Relaxed structures: I4/mmm HfH2(101) on P-421m AgYTe2(100)

7 cells of HfH2(101) on 2 of AgYTe2(100), with [1-2-1] along [01-1]; the film is strained by +3.3% and −4.2% in the plane and +0.6% along its normal. The learned potential PET-MAD placed the film on the substrate, for up to three pairs of terminations. DFT then relaxed up to 6 Å on each side of the interface, with the rest of the substrate held and the rest of the film rigid, and the same atoms of each slab alone.

The interface (14 Ag, 56 H, 28 Hf, 28 Te and 14 Y atoms), relaxed in r2SCAN+rVV10:
140
Lattice="4.6337 7.1244 0 -4.6337 7.1244 0 0 0 50.4" pbc="T T F"
Te -1.112 2.335 7.567
Te -1.112 9.46 7.567
Y 1.193 3.375 9.159
Y 1.193 10.5 9.159
Ag -0.832 7.782 9.687
Ag 3.801 7.782 9.687
Te -1.122 5.102 10.502
Te -1.122 12.227 10.502
Te -3.337 8.648 11.46
Te 1.296 8.648 11.46
Ag -0.044 3.663 12.818
Y -0.974 7.074 12.817
Y 3.659 7.074 12.817
Ag -0.044 10.788 12.818
Te -3.31 5.682 14.245
Te 1.324 5.682 14.245
Te -1.324 2.12 14.923
Te -1.324 9.245 14.923
Ag 0 0 16.365
Y 0.937 3.562 16.365
Ag 0 7.124 16.365
Y 0.937 10.687 16.365
Te -1.324 5.004 17.807
Te -1.324 12.129 17.807
Te -3.31 8.566 18.485
Te 1.324 8.566 18.485
Ag 0 3.562 19.927
Y -0.937 7.124 19.927
Y 3.696 7.124 19.927
Ag 0 10.687 19.927
Te -3.31 5.682 21.369
Te 1.324 5.682 21.369
Te -1.324 2.12 22.048
Te -1.324 9.245 22.048
Ag 0 0 23.49
Y 0.937 3.562 23.49
Ag 0 7.124 23.49
Y 0.937 10.687 23.49
Te -1.324 5.004 24.932
Te -1.324 12.129 24.932
Te -3.31 8.566 25.61
Te 1.324 8.566 25.61
Ag 0.31 10.933 26.891
Ag -0.065 3.461 27.03
Y -0.977 7.087 27.048
Y 3.649 7.143 27.06
Te 1.288 5.585 28.278
Te -3.361 5.853 28.668
Te -0.99 9.419 29.056
Te -1.139 2.101 29.3
Y 1.283 3.502 30.482
Y 1.213 10.714 30.732
Ag -3.527 7.373 31.387
Te -0.96 5.312 31.466
Te 2.691 6.237 31.485
Ag -0.453 8.221 31.466
H 1.297 9.777 33.023
H -0.106 3.482 33.22
H 3.869 7.74 33.349
H -2.109 8.69 33.337
H -1.422 11.634 33.336
H -2.837 5.606 33.402
H 0.534 6.636 33.438
Hf 1.274 4.859 33.738
Hf 1.925 7.986 33.757
Hf -0.084 13.043 33.791
Hf 0.634 1.851 33.895
Hf -2.03 3.896 33.874
Hf -1.415 6.941 33.86
Hf -0.696 9.961 33.861
H -1.319 2.141 34.578
H 2.032 3.164 34.577
H -0.634 5.192 34.577
H 2.615 6.216 34.555
H -3.326 7.203 34.594
H 0.036 8.222 34.586
H 0.678 11.301 34.575
H 1.345 4.81 35.834
H 1.994 7.87 35.83
H 0.679 1.755 35.909
H -1.976 3.79 35.904
H -1.301 6.846 35.898
H -0.633 9.904 35.879
H 0.01 12.96 35.859
Hf -1.244 2.055 36.597
Hf -0.557 5.1 36.583
Hf 2.736 6.127 36.561
Hf -3.223 7.142 36.611
Hf 0.099 8.16 36.594
Hf -2.557 10.202 36.594
Hf 0.749 11.226 36.594
H 0.181 3.335 37.275
H -2.457 5.371 37.27
H 0.85 6.387 37.256
H 4.145 7.405 37.272
H -1.798 8.427 37.279
H 1.501 9.451 37.273
H -1.144 11.487 37.268
H -1.063 1.861 38.612
H -0.401 4.915 38.612
H 2.908 5.932 38.612
H -3.049 6.95 38.612
H 0.261 7.968 38.612
H -2.387 10.003 38.612
H 0.923 11.021 38.612
Hf 0.337 3.156 39.292
Hf -2.311 5.191 39.292
Hf 0.999 6.209 39.292
Hf 4.309 7.227 39.292
Hf -1.649 8.245 39.292
Hf 1.661 9.262 39.292
Hf -0.987 11.298 39.292
H -1.563 3.431 40.035
H 1.746 4.449 40.035
H -0.901 6.485 40.035
H 2.409 7.503 40.035
H -3.549 8.52 40.035
H -0.239 9.538 40.035
H 0.423 12.591 40.035
H 0.509 3.002 41.37
H -2.139 5.037 41.37
H 1.171 6.055 41.37
H 4.481 7.073 41.37
H -1.477 8.091 41.37
H 1.833 9.108 41.37
H -0.815 11.144 41.37
Hf -1.388 3.274 42.056
Hf 1.922 4.292 42.056
Hf -0.726 6.327 42.056
Hf 2.584 7.345 42.056
Hf -3.373 8.363 42.056
Hf -0.064 9.381 42.056
Hf 0.598 12.434 42.056
H -0.68 1.541 42.869
H -0.018 4.594 42.869
H 3.292 5.612 42.869
H -2.666 6.629 42.869
H 0.644 7.647 42.869
H -2.004 9.683 42.869
H 1.306 10.701 42.869

The strained slab of I4/mmm HfH2(101) alone (56 H and 28 Hf atoms), relaxed in r2SCAN+rVV10:
84
Lattice="4.6337 7.1244 0 -4.6337 7.1244 0 0 0 23.04" pbc="T T F"
H -0.257 3.75 6.601
H 3.053 4.768 6.601
H -2.905 5.785 6.601
H 0.405 6.803 6.601
H 3.715 7.821 6.601
H -2.243 8.839 6.601
H 1.067 9.856 6.601
Hf 0.451 2.028 7.472
Hf -2.197 4.064 7.472
Hf 1.113 5.081 7.472
Hf -1.535 7.117 7.472
Hf 1.775 8.135 7.472
Hf -0.873 10.17 7.472
Hf -0.211 13.223 7.472
H -1.443 2.294 8.108
H 1.867 3.312 8.108
H -0.781 5.347 8.108
H 2.529 6.365 8.108
H -3.429 7.383 8.108
H -0.119 8.401 8.108
H 0.543 11.454 8.108
H 0.63 1.858 9.438
H -2.017 3.893 9.438
H 1.292 4.911 9.438
H -1.355 6.947 9.438
H 1.954 7.964 9.438
H -0.693 10 9.438
H -0.031 13.053 9.438
Hf -1.253 2.121 10.172
Hf -0.591 5.174 10.172
Hf 2.718 6.192 10.172
Hf -3.239 7.209 10.172
Hf 0.071 8.227 10.172
Hf -2.577 10.263 10.172
Hf 0.733 11.28 10.172
H 0.167 3.413 10.853
H -2.481 5.448 10.853
H 0.829 6.466 10.853
H 4.138 7.484 10.853
H -1.819 8.502 10.853
H 1.49 9.519 10.853
H -1.157 11.555 10.853
H -1.041 1.932 12.187
H -0.379 4.985 12.187
H 2.931 6.003 12.187
H -3.027 7.021 12.187
H 0.283 8.039 12.187
H -2.365 10.074 12.187
H 0.945 11.092 12.187
Hf 0.36 3.227 12.868
Hf -2.288 5.262 12.868
Hf 1.022 6.28 12.868
Hf 4.331 7.298 12.868
Hf -1.626 8.316 12.868
Hf 1.684 9.333 12.868
Hf -0.964 11.369 12.868
H -1.541 3.502 13.611
H 1.769 4.52 13.611
H -0.879 6.556 13.611
H 2.431 7.573 13.611
H -3.527 8.591 13.611
H -0.217 9.609 13.611
H 0.445 12.662 13.611
H 0.531 3.072 14.946
H -2.116 5.108 14.946
H 1.193 6.126 14.946
H 4.503 7.144 14.946
H -1.454 8.161 14.946
H 1.855 9.179 14.946
H -0.792 11.215 14.946
Hf -1.365 3.345 15.632
Hf 1.945 4.363 15.632
Hf -0.703 6.398 15.632
Hf 2.607 7.416 15.632
Hf -3.351 8.434 15.632
Hf -0.041 9.452 15.632
Hf 0.621 12.505 15.632
H -0.657 1.612 16.445
H 0.005 4.665 16.445
H 3.314 5.683 16.445
H -2.643 6.7 16.445
H 0.667 7.718 16.445
H -1.981 9.754 16.445
H 1.328 10.771 16.445
